Relaxed point defects in Zr2Ni2Cu5 (C2/m)

Each is one defect in a periodic cell, named by the atoms that it adds and removes. Nearby atoms may have rearranged, and its site needn't be the most stable one. Unless it was free, the lattice is the bulk crystal's, which may come from another functional.

One Zr vacancy (Cu40Ni16Zr15), relaxed in PBEsol:
71
Lattice="-7.9877 0 -6.0864 1.5878 -8.1309 -6.0878 -1.5878 -8.1309 6.0878" pbc="T T T"
Cu -7.188 -12.198 -9.091
Ni -5.999 -10.172 -9.114
Cu -4.828 -8.125 -9.111
Ni -5.984 -6.059 -9.148
Cu -7.203 -8.094 -7.735
Zr -2.419 -8.138 -7.536
Cu -7.183 -5.5 -7.05
Cu -7.16 -13.528 -7.016
Cu -7.182 -10.677 -6.977
Cu -4.956 -9.406 -6.968
Cu -4.894 -6.843 -7.035
Cu -7.17 -2.729 -7.007
Cu -3.997 -10.85 -5.161
Cu -4.035 -5.43 -5.16
Cu -6.409 -14.896 -5.132
Cu -4.027 -13.522 -5.127
Cu -1.61 -9.465 -5.133
Cu -6.401 -6.753 -5.143
Cu -1.633 -6.818 -5.139
Cu -4.02 -2.726 -5.133
Cu -6.415 -1.317 -5.135
Zr -1.604 -12.191 -4.569
Zr -6.427 -12.104 -4.602
Zr -4.031 -8.162 -4.592
Zr -1.641 -4.106 -4.573
Zr -6.429 -4.038 -4.583
Zr 0.777 -8.123 -4.491
Cu -6.388 -8.145 -3.064
Ni -0.41 -6.079 -3.06
Ni -5.189 -14.23 -3.008
Ni -2.786 -14.234 -3.041
Cu -3.992 -12.192 -3.039
Ni -7.582 -10.162 -3.05
Ni -5.195 -10.16 -3.042
Ni -2.8 -10.157 -3.024
Ni -0.404 -10.176 -3.035
Cu -1.589 -8.131 -3.033
Ni -7.579 -6.11 -3.047
Ni -5.193 -6.115 -3.037
Ni -2.806 -6.107 -3.02
Cu -4.008 -4.068 -3.035
Cu 0.787 -4.056 -3.017
Ni -5.196 -2.019 -2.993
Ni -2.793 -2.029 -3.031
Zr -6.361 -12.201 -1.467
Zr -8.757 -8.124 -1.48
Zr -3.968 -8.129 -1.471
Zr -6.377 -4.04 -1.451
Zr -1.564 -12.193 -1.446
Zr -1.58 -4.067 -1.449
Cu -1.481 -6.833 -0.953
Cu -1.584 -14.939 -0.918
Cu -3.956 -13.533 -0.929
Cu -3.973 -10.866 -0.922
Cu -6.365 -9.461 -0.929
Cu -1.496 -9.436 -0.948
Cu -6.363 -6.791 -0.923
Cu -3.99 -5.403 -0.918
Cu -3.951 -2.736 -0.924
Cu -1.574 -1.319 -0.916
Cu -0.807 -13.534 0.946
Cu -0.877 -10.894 0.947
Cu -3.175 -9.47 0.933
Cu -3.138 -6.811 0.929
Cu -0.813 -5.415 0.949
Cu -0.82 -2.72 0.957
Zr -0.729 -8.19 1.446
Zr -5.606 -8.121 1.509
Cu -3.174 -8.131 3.04
Ni -1.988 -10.156 3.061
Ni -1.976 -6.108 3.059

One Ni vacancy (Cu40Ni15Zr16), relaxed in PBEsol:
71
Lattice="-7.9877 0 -6.0864 1.5878 -8.1309 -6.0878 -1.5878 -8.1309 6.0878" pbc="T T T"
Ni -6.005 -10.129 -9.131
Cu -4.873 -8.044 -9.131
Cu -7.121 -4.153 -9.13
Zr -2.393 -8.124 -7.567
Zr -7.188 -8.123 -7.549
Cu -7.171 -13.535 -7.026
Cu -7.173 -10.854 -7.024
Cu -4.787 -9.44 -7.036
Cu -4.793 -6.769 -7.028
Cu -7.146 -5.403 -7.024
Cu -7.158 -2.745 -7.032
Cu -4.014 -13.532 -5.154
Cu -4.016 -10.852 -5.161
Cu -1.633 -9.464 -5.153
Cu -6.435 -14.924 -5.149
Cu -6.409 -9.473 -5.149
Cu -6.41 -6.792 -5.147
Cu -1.622 -6.795 -5.149
Cu -4.009 -5.397 -5.143
Cu -4.016 -2.724 -5.147
Cu -6.423 -1.321 -5.141
Zr -6.393 -12.205 -4.624
Zr -1.617 -12.19 -4.612
Zr -4.023 -8.132 -4.602
Zr 0.744 -8.143 -4.618
Zr -6.414 -4.064 -4.61
Zr -1.613 -4.072 -4.608
Ni -2.827 -14.251 -3.047
Ni -5.262 -14.172 -3.049
Cu -3.988 -12.194 -3.048
Ni -7.576 -10.198 -3.043
Ni -5.186 -10.162 -3.042
Ni -2.797 -10.164 -3.043
Ni -0.408 -10.165 -3.045
Cu -6.398 -8.137 -3.043
Cu -1.606 -8.133 -3.039
Ni -0.332 -6.155 -3.038
Ni -7.585 -6.098 -3.043
Ni -5.176 -6.105 -3.039
Ni -2.767 -6.076 -3.04
Cu -8.771 -4.06 -3.042
Cu -4.002 -4.054 -3.045
Ni -5.2 -1.995 -3.041
Ni -2.797 -2.033 -3.043
Zr -6.338 -12.184 -1.469
Zr -1.571 -12.195 -1.484
Zr -8.755 -8.132 -1.476
Zr -3.976 -8.137 -1.475
Zr -6.365 -4.055 -1.485
Zr -1.561 -4.072 -1.491
Cu -1.585 -14.931 -0.943
Cu -3.972 -13.533 -0.938
Cu -3.961 -10.864 -0.934
Cu -6.37 -9.465 -0.932
Cu -1.577 -9.475 -0.926
Cu -6.361 -6.792 -0.939
Cu -1.579 -6.795 -0.933
Cu -3.965 -5.395 -0.938
Cu -3.967 -2.726 -0.942
Cu -1.577 -1.342 -0.94
Cu -0.801 -13.558 0.941
Cu -0.807 -10.887 0.95
Cu -3.215 -9.471 0.944
Cu -3.217 -6.802 0.939
Cu -0.821 -5.404 0.94
Cu -0.812 -2.731 0.933
Zr -5.62 -8.125 1.492
Zr -0.817 -8.142 1.486
Ni -1.982 -10.202 3.042
Cu -3.18 -8.143 3.046
Ni -2.005 -6.091 3.04

One Cu vacancy (Cu39Ni16Zr16), relaxed in PBEsol:
71
Lattice="-7.9877 0 -6.0864 1.5878 -8.1309 -6.0878 -1.5878 -8.1309 6.0878" pbc="T T T"
Ni -5.998 -10.159 -9.13
Cu -4.798 -8.131 -9.128
Ni -5.998 -6.102 -9.12
Cu -7.189 -4.081 -9.091
Zr -2.368 -8.153 -7.573
Zr -7.175 -8.021 -7.555
Cu -7.172 -13.519 -7.021
Cu -7.177 -10.817 -7.031
Cu -4.792 -9.463 -7.027
Cu -4.731 -6.82 -7.021
Cu -7.176 -2.682 -7.025
Cu -6.409 -14.924 -5.152
Cu -4.008 -10.859 -5.151
Cu -1.63 -6.799 -5.151
Cu -6.414 -6.749 -5.184
Cu -4.036 -5.395 -5.154
Cu -4.016 -13.529 -5.148
Cu -6.415 -9.459 -5.148
Cu -1.628 -9.468 -5.147
Cu -4.019 -2.734 -5.148
Cu -6.407 -1.325 -5.143
Zr -6.414 -12.19 -4.6
Zr -1.609 -12.203 -4.606
Zr -4.029 -8.127 -4.613
Zr 0.767 -8.138 -4.597
Zr -1.623 -4.066 -4.595
Zr -6.415 -4.048 -4.596
Ni -7.58 -6.089 -3.057
Ni -5.191 -14.231 -3.041
Ni -2.795 -14.23 -3.042
Cu -4.001 -12.199 -3.038
Cu 0.789 -12.194 -3.043
Ni -7.588 -10.172 -3.039
Ni -5.199 -10.168 -3.042
Ni -2.797 -10.168 -3.036
Ni -0.4 -10.152 -3.047
Cu -6.396 -8.13 -3.048
Cu -1.606 -8.129 -3.042
Ni -5.192 -6.1 -3.045
Ni -2.799 -6.099 -3.043
Ni -0.402 -6.098 -3.031
Cu -3.99 -4.069 -3.037
Ni -5.188 -2.037 -3.038
Ni -2.789 -2.042 -3.043
Zr -6.413 -12.239 -1.471
Zr -1.577 -12.191 -1.475
Zr -3.99 -8.15 -1.488
Zr -8.758 -8.105 -1.481
Zr -6.369 -4.057 -1.478
Zr -1.528 -4.111 -1.469
Cu -1.58 -14.925 -0.93
Cu -3.974 -13.536 -0.935
Cu -3.996 -10.877 -0.937
Cu -6.374 -9.48 -0.937
Cu -1.565 -9.462 -0.94
Cu -6.364 -6.791 -0.941
Cu -1.621 -6.813 -0.932
Cu -3.973 -5.407 -0.937
Cu -3.947 -2.75 -0.935
Cu -1.573 -1.35 -0.935
Cu -0.819 -13.529 0.95
Cu -0.82 -10.867 0.94
Cu -3.204 -9.474 0.931
Cu -3.217 -6.801 0.944
Cu -0.779 -5.416 0.907
Cu -0.809 -2.75 0.932
Zr -5.6 -8.132 1.483
Zr -0.81 -8.127 1.476
Ni -1.989 -10.177 3.047
Cu -3.18 -8.138 3.046
Ni -1.989 -6.101 3.047
